Relaxed point defects in SrAs3 (C2/m)

Each is one defect in a periodic cell, named by the atoms that it adds and removes. Nearby atoms may have rearranged, and its site needn't be the most stable one. Unless it was free, the lattice is the bulk crystal's, which may come from another functional.

One Sr vacancy (As36Sr11), relaxed in r2SCAN+rVV10:
47
Lattice="4.5586 0 -10.8406 -14.1687 0 10.834 -4.3121 11.5103 21.6845" pbc="T T T"
Sr 1.547 0 -7.299
As 0.502 1.781 -4.356
As -2.935 0 -4.264
Sr -0.752 0 -1.659
As 0.457 3.831 -1.166
As -4.369 0 -1.134
As -3.042 2.064 -1.019
As -1.723 1.748 1.022
As -6.656 2.015 1.038
As -5.298 0 1.15
As -0.421 3.808 1.135
Sr -3.996 3.797 1.812
As -6.677 0 4.235
As -1.842 3.812 4.287
As -10.084 1.79 4.357
As -5.275 2.018 4.374
As -0.505 5.871 4.357
As -8.864 2.048 6.472
As -4.072 5.891 6.455
As -2.727 3.845 6.577
Sr -11.079 0 7.235
Sr -6.287 3.823 7.23
Sr -1.482 7.687 7.234
Sr -10.146 3.856 9.002
Sr -5.341 7.654 9.005
As -12.338 1.814 9.753
As -7.568 5.616 9.79
As -2.763 5.894 9.793
As -11.128 5.64 11.879
As -6.323 5.871 11.882
As -1.477 9.763 11.866
Sr -3.749 7.713 12.656
Sr -12.437 3.778 14.396
Sr -7.632 7.732 14.4
As -11.206 7.698 15.124
As -9.869 5.64 15.194
As -5.029 9.492 15.218
As -13.436 5.62 17.292
As -8.618 9.463 17.316
As -3.81 9.729 17.328
As -12.091 7.665 17.415
As -13.465 7.679 20.512
As -12.092 9.696 20.596
As -7.354 9.446 20.666
As -10.968 9.496 22.723
As -14.343 7.703 22.813
As -14.396 9.72 26.042
